Relaxed structures from a DFT study of these cases:
- bis(cyclopentadienyl)dihydridomolybdenum adsorbed on bare Mo(110)
- the reaction MoCp2H2 → MoH(C5H5)2* + H* (MoCp2H2 = bis(cyclopentadienyl)dihydridomolybdenum) on bare Mo(110)
- the reaction MoCp2H2 → C10H11Mo* + H* (by C-H scission; MoCp2H2 = bis(cyclopentadienyl)dihydridomolybdenum) on bare Mo(110)

They can include metastable forms and reference structures, such as a clean host or a free molecule. Learned potentials proposed many of the starting structures, and made any amorphous part.

A slab (C10H12Mo65), relaxed in r2SCAN+rVV10 with the first 32 atoms held:
87
Lattice="10.8912 0 0 -3.6304 10.2683 0 0 0 27.5" pbc="T T F"
Mo 0.908 1.284 6
Mo 3.63 1.284 6
Mo 6.353 1.284 6
Mo 9.076 1.284 6
Mo 0 3.851 6
Mo 2.723 3.851 6
Mo 5.446 3.851 6
Mo 8.168 3.851 6
Mo -0.908 6.418 6
Mo 1.815 6.418 6
Mo 4.538 6.418 6
Mo 7.261 6.418 6
Mo -1.815 8.985 6
Mo 0.908 8.985 6
Mo 3.63 8.985 6
Mo 6.353 8.985 6
Mo 0 0 8.223
Mo 2.723 0 8.223
Mo 5.446 0 8.223
Mo 8.168 0 8.223
Mo -0.908 2.567 8.223
Mo 1.815 2.567 8.223
Mo 4.538 2.567 8.223
Mo 7.261 2.567 8.223
Mo -1.815 5.134 8.223
Mo 0.908 5.134 8.223
Mo 3.63 5.134 8.223
Mo 6.353 5.134 8.223
Mo -2.723 7.701 8.223
Mo 0 7.701 8.223
Mo 2.723 7.701 8.223
Mo 5.446 7.701 8.223
Mo 0.902 1.278 10.446
Mo 3.626 1.285 10.448
Mo 6.355 1.282 10.45
Mo 8.175 3.849 10.441
Mo 5.442 3.853 10.448
Mo -0.899 6.411 10.445
Mo 4.541 6.424 10.446
Mo 7.251 6.422 10.443
Mo -1.823 8.993 10.443
Mo 0.911 8.978 10.441
Mo 9.084 1.285 10.457
Mo 0.011 3.848 10.461
Mo 2.718 3.854 10.486
Mo 1.822 6.407 10.462
Mo 3.631 8.976 10.457
Mo 6.35 8.987 10.46
Mo 9.04 5.12 12.532
Mo 0.001 7.74 12.531
Mo 2.708 0.012 12.562
Mo 9.971 2.545 12.585
Mo 1.809 2.569 12.633
Mo 7.274 2.561 12.602
Mo 3.626 5.137 12.637
Mo 6.337 5.145 12.561
Mo 2.739 7.718 12.586
Mo 5.461 7.696 12.598
Mo 8.161 7.707 12.585
Mo 4.564 10.249 12.592
Mo -3.621 10.256 12.599
Mo 1.825 10.259 12.602
Mo 4.563 2.552 12.674
Mo 0.872 5.157 12.752
H 5.887 1.615 13.721
H 0.912 3.5 14.132
H 2.455 5.69 14.129
H -0.36 6.027 14.351
C 3.79 3.102 14.623
H 2.47 1.36 15.19
H 4.999 4.921 15.198
C 0.197 5.639 15.249
Mo 1.985 4.382 15.449
C 2.974 2.27 15.489
C 4.304 4.144 15.493
H -0.957 3.768 15.734
H 1.568 7.359 15.722
C -0.217 4.498 16.03
C 1.132 6.417 16.023
C 2.976 2.799 16.798
C 3.803 3.965 16.801
C 0.515 4.55 17.235
C 1.337 5.717 17.231
H 2.476 2.372 17.655
H 4.04 4.575 17.659
H 0.467 3.82 18.029
H 2.011 6.012 18.021

A slab (C10H12Mo65), relaxed in r2SCAN+rVV10 with the first 32 atoms held:
87
Lattice="10.8912 0 0 -3.6304 10.2683 0 0 0 27.5" pbc="T T F"
Mo 0.908 1.284 6
Mo 3.63 1.284 6
Mo 6.353 1.284 6
Mo 9.076 1.284 6
Mo 0 3.851 6
Mo 2.723 3.851 6
Mo 5.446 3.851 6
Mo 8.168 3.851 6
Mo -0.908 6.418 6
Mo 1.815 6.418 6
Mo 4.538 6.418 6
Mo 7.261 6.418 6
Mo -1.815 8.985 6
Mo 0.908 8.985 6
Mo 3.63 8.985 6
Mo 6.353 8.985 6
Mo 0 0 8.223
Mo 2.723 0 8.223
Mo 5.446 0 8.223
Mo 8.168 0 8.223
Mo -0.908 2.567 8.223
Mo 1.815 2.567 8.223
Mo 4.538 2.567 8.223
Mo 7.261 2.567 8.223
Mo -1.815 5.134 8.223
Mo 0.908 5.134 8.223
Mo 3.63 5.134 8.223
Mo 6.353 5.134 8.223
Mo -2.723 7.701 8.223
Mo 0 7.701 8.223
Mo 2.723 7.701 8.223
Mo 5.446 7.701 8.223
Mo 3.62 1.28 10.443
Mo 2.727 3.842 10.449
Mo 0.021 3.861 10.421
Mo 4.547 6.416 10.449
Mo 7.261 6.429 10.443
Mo 3.627 8.961 10.421
Mo 0.894 1.29 10.465
Mo 6.356 1.266 10.452
Mo 9.068 1.289 10.454
Mo 5.463 3.838 10.462
Mo 8.186 3.854 10.452
Mo -0.901 6.419 10.464
Mo 1.82 6.414 10.461
Mo -1.829 8.994 10.471
Mo 0.909 8.978 10.464
Mo 6.343 8.996 10.464
Mo 2.721 0.01 12.575
Mo -0.88 2.593 12.628
Mo 1.83 2.576 12.574
Mo 4.546 2.563 12.618
Mo -1.764 5.132 12.555
Mo 0.925 5.129 12.587
Mo 3.639 5.127 12.584
Mo 6.358 5.129 12.617
Mo -0.008 7.707 12.595
Mo 2.733 7.686 12.586
Mo 5.441 7.684 12.573
Mo 8.158 7.699 12.574
Mo 1.835 10.221 12.557
Mo 4.522 10.233 12.628
Mo 10.856 0.024 12.72
Mo 7.248 2.578 12.727
H 7.659 0.217 14.416
H 9.635 2.951 14.43
C 5.933 2.592 14.561
C 6.795 3.812 14.558
H -3.014 9.821 14.63
H 4.83 2.823 14.671
H 6.209 4.775 14.668
Mo 8.849 1.439 15.038
C 10.731 0.101 15.232
C 6.464 1.734 15.648
C 7.784 3.601 15.642
H 0.874 2.035 15.678
H 5.612 8.753 15.658
C 0.111 1.319 15.947
C 6.035 9.708 15.935
H 5.962 0.84 15.995
H 8.465 4.371 15.981
C 7.375 2.493 16.421
C 9.277 0.248 17.021
C 10.105 1.411 17.028
H 7.663 2.293 17.441
H 8.483 0.025 17.718
H 10.052 2.229 17.731

A slab (C10H12Mo65), relaxed in r2SCAN+rVV10 with the first 32 atoms held:
87
Lattice="10.8912 0 0 -3.6304 10.2683 0 0 0 27.5" pbc="T T F"
Mo 0.908 1.284 6
Mo 3.63 1.284 6
Mo 6.353 1.284 6
Mo 9.076 1.284 6
Mo 0 3.851 6
Mo 2.723 3.851 6
Mo 5.446 3.851 6
Mo 8.168 3.851 6
Mo -0.908 6.418 6
Mo 1.815 6.418 6
Mo 4.538 6.418 6
Mo 7.261 6.418 6
Mo -1.815 8.985 6
Mo 0.908 8.985 6
Mo 3.63 8.985 6
Mo 6.353 8.985 6
Mo 0 0 8.223
Mo 2.723 0 8.223
Mo 5.446 0 8.223
Mo 8.168 0 8.223
Mo -0.908 2.567 8.223
Mo 1.815 2.567 8.223
Mo 4.538 2.567 8.223
Mo 7.261 2.567 8.223
Mo -1.815 5.134 8.223
Mo 0.908 5.134 8.223
Mo 3.63 5.134 8.223
Mo 6.353 5.134 8.223
Mo -2.723 7.701 8.223
Mo 0 7.701 8.223
Mo 2.723 7.701 8.223
Mo 5.446 7.701 8.223
Mo 0.911 1.27 10.444
Mo 3.621 1.281 10.444
Mo 0.002 3.838 10.438
Mo 5.444 3.851 10.446
Mo 8.166 3.863 10.447
Mo 7.259 6.42 10.444
Mo -1.807 8.983 10.45
Mo 6.352 1.281 10.454
Mo 9.07 1.283 10.464
Mo 2.71 3.859 10.459
Mo -0.889 6.417 10.462
Mo 1.812 6.423 10.453
Mo 4.542 6.413 10.462
Mo 0.907 8.983 10.45
Mo 3.632 8.986 10.457
Mo 6.346 8.986 10.454
Mo 9.926 2.567 12.541
Mo 2.725 0.005 12.588
Mo 5.439 0.022 12.568
Mo 8.166 0.001 12.597
Mo 10.884 0.009 12.612
Mo 4.558 2.559 12.573
Mo 7.25 2.582 12.599
Mo 3.696 5.147 12.582
Mo 6.363 5.141 12.598
Mo 9.054 5.156 12.586
Mo -0.04 7.71 12.616
Mo 2.731 7.692 12.599
Mo 5.471 7.722 12.592
Mo 8.155 7.702 12.579
Mo 1.826 2.606 12.67
Mo 0.898 5.104 12.711
H 1.449 0.901 13.712
H 2.399 6.078 13.953
H -0.098 5.963 14.16
C 1.35 3.738 14.581
H -0.086 8.554 14.984
H 2.613 8.609 15.034
H 3.56 3.855 15.126
H -0.826 3.643 15.202
C 0.212 3.743 15.496
C 2.527 3.874 15.451
Mo 1.291 5.765 15.498
C 0.553 8.018 15.686
C 1.971 8.056 15.717
C 0.673 3.933 16.81
C 2.095 4.003 16.786
C 0.092 7.238 16.782
C 2.415 7.287 16.823
H -0.94 7.067 17.047
H 3.442 7.144 17.12
C 1.249 6.824 17.509
H 2.733 4.148 17.646
H 0.052 4.026 17.69
H 1.246 6.25 18.422

A slab (C10H12Mo65), relaxed in r2SCAN+rVV10 with the first 32 atoms held:
87
Lattice="10.8912 0 0 -3.6304 10.2683 0 0 0 27.5" pbc="T T F"
Mo 0.908 1.284 6
Mo 3.63 1.284 6
Mo 6.353 1.284 6
Mo 9.076 1.284 6
Mo 0 3.851 6
Mo 2.723 3.851 6
Mo 5.446 3.851 6
Mo 8.168 3.851 6
Mo -0.908 6.418 6
Mo 1.815 6.418 6
Mo 4.538 6.418 6
Mo 7.261 6.418 6
Mo -1.815 8.985 6
Mo 0.908 8.985 6
Mo 3.63 8.985 6
Mo 6.353 8.985 6
Mo 0 0 8.223
Mo 2.723 0 8.223
Mo 5.446 0 8.223
Mo 8.168 0 8.223
Mo -0.908 2.567 8.223
Mo 1.815 2.567 8.223
Mo 4.538 2.567 8.223
Mo 7.261 2.567 8.223
Mo -1.815 5.134 8.223
Mo 0.908 5.134 8.223
Mo 3.63 5.134 8.223
Mo 6.353 5.134 8.223
Mo -2.723 7.701 8.223
Mo 0 7.701 8.223
Mo 2.723 7.701 8.223
Mo 5.446 7.701 8.223
Mo 3.632 1.285 10.443
Mo 6.353 1.285 10.444
Mo -0.014 3.845 10.444
Mo 8.179 3.849 10.435
Mo -0.905 6.411 10.439
Mo 7.252 6.427 10.444
Mo -1.813 8.986 10.445
Mo 0.912 8.982 10.441
Mo 0.908 1.279 10.469
Mo 9.074 1.276 10.453
Mo 2.718 3.855 10.46
Mo 5.434 3.86 10.451
Mo 1.825 6.406 10.463
Mo 4.527 6.419 10.471
Mo 3.638 8.98 10.47
Mo 6.357 8.987 10.452
Mo 6.408 5.096 12.539
Mo 0.008 0.015 12.586
Mo 5.443 0.009 12.592
Mo 8.168 0.044 12.561
Mo 1.853 2.53 12.569
Mo 4.553 2.567 12.567
Mo 7.252 2.585 12.587
Mo 9.984 2.561 12.613
Mo -1.813 5.136 12.595
Mo -2.706 7.695 12.561
Mo -0.019 7.718 12.556
Mo 2.688 7.776 12.646
Mo -0.893 10.266 12.594
Mo 0.919 5.124 12.655
Mo 3.589 5.158 12.741
Mo 5.466 7.736 12.734
H 5.141 5.955 13.628
H -0.577 4.208 13.728
H 6.373 8.292 14.423
C 2.061 5.213 14.58
H 2.639 8.048 14.626
H 0.595 6.855 15.111
C 5.547 7.928 15.149
H 3.604 3.695 15.212
C 1.361 6.164 15.434
Mo 3.566 6.769 15.433
C 2.973 4.534 15.476
H 4.269 9.741 15.462
H 6.466 5.987 15.779
C 4.651 8.804 15.847
C 5.777 6.79 15.998
C 2.842 5.079 16.783
C 1.824 6.076 16.762
C 4.308 8.222 17.082
C 5.017 6.985 17.183
H 1.457 6.643 17.604
H 3.391 4.751 17.651
H 3.648 8.645 17.824
H 4.996 6.322 18.033

A slab (C10H12Mo65), relaxed in r2SCAN+rVV10 with the first 32 atoms held:
87
Lattice="10.8912 0 0 -3.6304 10.2683 0 0 0 27.5" pbc="T T F"
Mo 0.908 1.284 6
Mo 3.63 1.284 6
Mo 6.353 1.284 6
Mo 9.076 1.284 6
Mo 0 3.851 6
Mo 2.723 3.851 6
Mo 5.446 3.851 6
Mo 8.168 3.851 6
Mo -0.908 6.418 6
Mo 1.815 6.418 6
Mo 4.538 6.418 6
Mo 7.261 6.418 6
Mo -1.815 8.985 6
Mo 0.908 8.985 6
Mo 3.63 8.985 6
Mo 6.353 8.985 6
Mo 0 0 8.223
Mo 2.723 0 8.223
Mo 5.446 0 8.223
Mo 8.168 0 8.223
Mo -0.908 2.567 8.223
Mo 1.815 2.567 8.223
Mo 4.538 2.567 8.223
Mo 7.261 2.567 8.223
Mo -1.815 5.134 8.223
Mo 0.908 5.134 8.223
Mo 3.63 5.134 8.223
Mo 6.353 5.134 8.223
Mo -2.723 7.701 8.223
Mo 0 7.701 8.223
Mo 2.723 7.701 8.223
Mo 5.446 7.701 8.223
Mo 0.902 1.293 10.446
Mo 6.338 1.262 10.438
Mo 8.146 3.819 10.449
Mo 2.714 3.86 10.444
Mo -0.901 6.427 10.431
Mo 4.549 6.416 10.446
Mo 6.365 8.98 10.444
Mo 3.622 1.289 10.453
Mo 9.077 1.286 10.464
Mo -0.014 3.864 10.469
Mo 5.448 3.852 10.464
Mo 1.829 6.41 10.451
Mo 7.278 6.409 10.469
Mo -1.827 8.995 10.451
Mo 0.916 8.997 10.459
Mo 3.639 8.979 10.453
Mo 0.042 7.76 12.516
Mo 2.7 0.024 12.584
Mo 5.455 0.013 12.567
Mo 1.787 2.588 12.595
Mo 4.526 2.564 12.557
Mo 7.279 2.593 12.646
Mo 3.613 5.138 12.596
Mo 2.753 7.687 12.584
Mo 5.475 7.681 12.595
Mo -3.621 10.254 12.596
Mo 4.539 10.256 12.557
Mo -0.89 2.519 12.654
Mo 0.923 5.122 12.654
Mo 6.301 5.135 12.654
Mo -1.79 5.169 12.663
Mo 8.152 7.712 12.654
H 8.734 2.381 14.108
H 6.594 3.895 14.108
C -0.532 5.628 14.425
H 0.47 6.2 14.421
C -1.778 6.508 14.425
H -1.572 7.644 14.421
H 6.312 1.236 15.04
Mo 8.067 3.708 15.186
C -0.686 4.74 15.606
C 8.329 6.068 15.607
C 6.777 1.89 15.762
H 0.124 4.12 15.963
H 7.474 6.625 15.964
H 8.758 0.91 16.116
H 5.199 3.436 16.122
C 8.059 1.697 16.361
C 6.173 3.036 16.363
C -1.726 5.259 16.414
C 8.238 2.712 17.32
C 7.074 3.538 17.321
H 9.044 5.088 17.47
H 9.119 2.848 17.928
H 6.913 4.414 17.931

A slab (C10H12Mo65), relaxed in r2SCAN+rVV10 with the first 32 atoms held:
87
Lattice="10.8912 0 0 -3.6304 10.2683 0 0 0 27.5" pbc="T T F"
Mo 0.908 1.284 6
Mo 3.63 1.284 6
Mo 6.353 1.284 6
Mo 9.076 1.284 6
Mo 0 3.851 6
Mo 2.723 3.851 6
Mo 5.446 3.851 6
Mo 8.168 3.851 6
Mo -0.908 6.418 6
Mo 1.815 6.418 6
Mo 4.538 6.418 6
Mo 7.261 6.418 6
Mo -1.815 8.985 6
Mo 0.908 8.985 6
Mo 3.63 8.985 6
Mo 6.353 8.985 6
Mo 0 0 8.223
Mo 2.723 0 8.223
Mo 5.446 0 8.223
Mo 8.168 0 8.223
Mo -0.908 2.567 8.223
Mo 1.815 2.567 8.223
Mo 4.538 2.567 8.223
Mo 7.261 2.567 8.223
Mo -1.815 5.134 8.223
Mo 0.908 5.134 8.223
Mo 3.63 5.134 8.223
Mo 6.353 5.134 8.223
Mo -2.723 7.701 8.223
Mo 0 7.701 8.223
Mo 2.723 7.701 8.223
Mo 5.446 7.701 8.223
Mo 6.344 1.285 10.442
Mo 9.061 1.26 10.416
Mo 8.168 3.849 10.441
Mo 1.841 6.417 10.444
Mo 4.55 6.439 10.423
Mo 7.259 6.413 10.444
Mo 0.895 1.287 10.459
Mo 3.605 1.295 10.491
Mo 0.012 3.827 10.465
Mo 2.719 3.838 10.496
Mo 5.427 3.862 10.455
Mo -0.887 6.406 10.455
Mo -1.811 8.983 10.456
Mo 0.908 8.987 10.454
Mo 3.63 8.986 10.454
Mo 6.354 8.984 10.451
Mo 7.283 2.559 12.512
Mo 8.169 0.014 12.574
Mo 9.982 2.542 12.587
Mo 6.362 5.135 12.587
Mo 3.696 5.232 12.626
Mo 9.036 5.172 12.589
Mo -2.698 7.676 12.589
Mo -0.001 7.7 12.585
Mo 2.731 7.732 12.577
Mo 5.475 7.737 12.556
Mo -0.919 10.235 12.605
Mo 1.82 10.256 12.561
Mo 7.25 10.264 12.593
Mo 4.508 2.552 12.713
Mo 0.927 5.167 12.719
Mo 1.794 2.572 12.859
H 1.428 0.756 13.76
C -0.547 4.45 14.358
H 3.291 5.761 14.411
H 5.67 2.009 14.635
C -0.041 3.044 14.563
H -1.633 4.663 14.592
Mo 3.294 3.966 14.784
H -0.736 2.296 14.976
C 0.417 5.362 14.967
H 6.294 4.618 15.133
C 5.128 2.703 15.308
H 0.098 6.336 15.319
C 1.208 3.172 15.368
C 5.487 4.059 15.595
C 1.381 4.57 15.732
H 1.406 2.377 16.077
H 3.674 1.329 16.29
C 4.143 2.301 16.257
C 4.673 4.502 16.671
H 1.631 4.888 16.739
C 3.866 3.414 17.081
H 4.674 5.493 17.097
H 3.12 3.445 17.862

A slab (C10H12Mo65), relaxed in r2SCAN+rVV10 with the first 32 atoms held:
87
Lattice="10.8912 0 0 -3.6304 10.2683 0 0 0 27.5" pbc="T T F"
Mo 0.908 1.284 6
Mo 3.63 1.284 6
Mo 6.353 1.284 6
Mo 9.076 1.284 6
Mo 0 3.851 6
Mo 2.723 3.851 6
Mo 5.446 3.851 6
Mo 8.168 3.851 6
Mo -0.908 6.418 6
Mo 1.815 6.418 6
Mo 4.538 6.418 6
Mo 7.261 6.418 6
Mo -1.815 8.985 6
Mo 0.908 8.985 6
Mo 3.63 8.985 6
Mo 6.353 8.985 6
Mo 0 0 8.223
Mo 2.723 0 8.223
Mo 5.446 0 8.223
Mo 8.168 0 8.223
Mo -0.908 2.567 8.223
Mo 1.815 2.567 8.223
Mo 4.538 2.567 8.223
Mo 7.261 2.567 8.223
Mo -1.815 5.134 8.223
Mo 0.908 5.134 8.223
Mo 3.63 5.134 8.223
Mo 6.353 5.134 8.223
Mo -2.723 7.701 8.223
Mo 0 7.701 8.223
Mo 2.723 7.701 8.223
Mo 5.446 7.701 8.223
Mo 0.908 1.284 10.441
Mo 3.62 1.294 10.448
Mo 6.339 1.259 10.425
Mo 1.829 6.437 10.422
Mo 4.552 6.41 10.441
Mo -1.813 8.992 10.447
Mo 0.91 9.004 10.428
Mo 6.36 8.977 10.444
Mo 9.078 1.282 10.459
Mo 5.446 3.848 10.451
Mo 8.164 3.84 10.462
Mo -0.011 3.868 10.495
Mo 2.692 3.864 10.456
Mo -0.88 6.411 10.463
Mo 7.292 6.41 10.48
Mo 3.645 8.981 10.459
Mo 1.79 10.245 12.541
Mo 2.713 0.019 12.575
Mo -0.873 2.54 12.622
Mo 1.803 2.535 12.602
Mo 7.232 2.513 12.605
Mo 4.53 2.576 12.563
Mo 3.6 5.137 12.57
Mo 0.005 7.66 12.574
Mo 2.771 7.694 12.558
Mo 5.473 7.662 12.597
Mo -2.709 7.751 12.62
Mo 7.269 10.234 12.587
Mo 4.549 10.26 12.569
Mo 6.322 5.146 12.652
Mo 0.947 5.145 12.783
Mo 8.99 5.109 12.783
H 8.652 2.021 13.98
H 6.442 3.759 13.994
C -1.34 6.768 14.398
C 0.169 6.575 14.522
H -1.759 7.713 14.79
Mo 8.074 3.491 14.91
C 0.35 5.13 14.878
C -1.967 5.587 15.118
H 0.757 7.304 15.086
H 5.634 1.704 15.447
H 1.261 4.881 15.422
C -0.922 4.654 15.498
H 8.008 0.532 15.842
H 8.108 5.896 15.766
C 6.467 2.132 15.985
C 7.715 1.504 16.211
H -0.816 4.336 16.531
C 6.494 3.416 16.61
H 5.682 4.126 16.634
C 8.525 2.381 16.966
C 7.767 3.559 17.222
H 9.539 2.188 17.278
H 8.109 4.424 17.771
